Relaxed crystal structures

Y6AlSi2 (Immm), relaxed in r2SCAN:
{"group": "Immm", "cell": {"a": 9.506, "b": 9.659, "c": 10.225}, "sites": [["Y", "8l", 0, 0.1986, 0.2423], ["Y", "8m", 0.2958, 0, 0.322], ["Y", "8n", 0.2715, 0.1806, 0], ["Al", "2a", 0, 0, 0], ["Al", "2c", 0.5, 0.5, 0], ["Si", "4g", 0, 0.3662, 0], ["Si", "4j", 0.5, 0, 0.116]]}

Fe5Al4Si (P4/mmm), relaxed in r2SCAN:
{"group": "P4/mmm", "cell": {"a": 2.724, "c": 16.229}, "sites": [["Fe", "1a", 0, 0, 0], ["Fe", "2g", 0, 0, 0.2189], ["Fe", "2g", 0, 0, 0.4178], ["Al", "2h", 0.5, 0.5, 0.1096], ["Al", "2h", 0.5, 0.5, 0.3268], ["Si", "1d", 0.5, 0.5, 0.5]]}

Ni6AlSi (P4/mmm), relaxed in r2SCAN:
{"group": "P4/mmm", "cell": {"a": 3.495, "c": 6.979}, "sites": [["Ni", "1a", 0, 0, 0], ["Ni", "1b", 0, 0, 0.5], ["Ni", "4i", 0, 0.5, 0.2569], ["Al", "1c", 0.5, 0.5, 0], ["Si", "1d", 0.5, 0.5, 0.5]]}

Fe4AlSi3 (P4/mmm), relaxed in r2SCAN:
{"group": "P4/mmm", "cell": {"a": 3.88, "c": 5.498}, "sites": [["Fe", "4i", 0, 0.5, 0.2574], ["Al", "1a", 0, 0, 0], ["Si", "1b", 0, 0, 0.5], ["Si", "1c", 0.5, 0.5, 0], ["Si", "1d", 0.5, 0.5, 0.5]]}

Sc2FeAl4Si2 (I4/mmm), relaxed in r2SCAN:
{"group": "I4/mmm", "cell": {"a": 3.984, "c": 18.785}, "sites": [["Sc", "4e", 0, 0, 0.186], ["Fe", "2a", 0, 0, 0], ["Al", "8g", 0, 0.5, 0.0702], ["Si", "4e", 0, 0, 0.3323]]}

Fe5Al4Si (C2/m), relaxed in r2SCAN:
{"group": "C2/m", "cell": {"a": 6.931, "b": 4.138, "c": 8.691, "beta": 108.45}, "sites": [["Fe", "2a", 0, 0, 0], ["Fe", "4i", 0.1855, 0, 0.5916], ["Fe", "4i", 0.4175, 0, 0.2122], ["Al", "4i", 0.11, 0, 0.2926], ["Al", "4i", 0.296, 0, 0.9034], ["Si", "2d", 0, 0.5, 0.5]]}
